Relaxed structures: Pm-3m RuAl(110) on P63/mmc Ti(0001)

6 cells of RuAl(110) on 10 of Ti(0001), with [1-11] along [1-100]; the film is strained by +0.4% and −1.6% in the plane and +0.6% along its normal. The learned potential PET-MAD placed the film on the substrate, for up to three pairs of terminations. DFT then relaxed up to 6 Å on each side of the interface, with the rest of the substrate held and the rest of the film rigid, and the same atoms of each slab alone.

The strained slab of Pm-3m RuAl(110) alone (36 Al and 36 Ru atoms), relaxed in r2SCAN+rVV10:
72
Lattice="0 5.0749 0 -14.65 0 0 0 0 24" pbc="T T F"
Ru -13.418 1.242 6.734
Ru -6.094 1.244 6.734
Ru -8.534 2.934 6.734
Ru -1.211 2.935 6.734
Ru -10.977 4.626 6.734
Ru -3.651 4.625 6.734
Al -8.536 0.397 6.755
Al -1.209 0.398 6.754
Al -10.976 2.089 6.754
Al -3.652 2.087 6.754
Al -13.419 3.78 6.754
Al -6.093 3.782 6.754
Al -12.198 0.397 8.83
Al -4.873 0.396 8.829
Ru -9.757 1.242 8.85
Ru -2.431 1.242 8.849
Al -14.64 2.088 8.829
Al -7.315 2.088 8.83
Ru -12.198 2.934 8.849
Ru -4.873 2.934 8.849
Al -9.756 3.78 8.829
Al -2.432 3.78 8.83
Ru -14.64 4.625 8.85
Ru -7.315 4.626 8.85
Al -8.535 0.397 10.945
Al -1.21 0.397 10.945
Ru -13.419 1.243 10.936
Ru -6.093 1.243 10.936
Al -10.977 2.089 10.945
Al -3.651 2.089 10.945
Ru -8.535 2.935 10.936
Ru -1.21 2.935 10.936
Al -13.418 3.78 10.945
Al -6.093 3.78 10.945
Ru -10.977 4.626 10.936
Ru -3.652 4.627 10.936
Al -12.198 0.398 13.045
Al -4.873 0.398 13.045
Al -14.639 2.09 13.045
Al -7.314 2.09 13.045
Al -9.756 3.781 13.045
Al -2.431 3.781 13.045
Ru -9.755 1.244 13.061
Ru -2.43 1.244 13.061
Ru -12.197 2.936 13.061
Ru -4.872 2.936 13.061
Ru -14.638 4.627 13.061
Ru -7.313 4.627 13.061
Ru -13.419 1.241 15.139
Ru -6.094 1.241 15.139
Ru -8.536 2.933 15.139
Ru -1.211 2.933 15.139
Ru -10.977 4.624 15.139
Ru -3.652 4.624 15.139
Al -8.536 0.396 15.173
Al -1.211 0.396 15.173
Al -10.978 2.088 15.173
Al -3.653 2.088 15.173
Al -13.419 3.779 15.173
Al -6.095 3.779 15.173
Al -12.198 0.395 17.22
Al -4.873 0.395 17.22
Al -14.64 2.087 17.22
Al -7.315 2.087 17.22
Al -9.757 3.778 17.22
Al -2.432 3.778 17.22
Ru -9.756 1.24 17.258
Ru -2.431 1.24 17.258
Ru -12.198 2.932 17.258
Ru -4.873 2.932 17.258
Ru -14.639 4.623 17.258
Ru -7.314 4.623 17.258
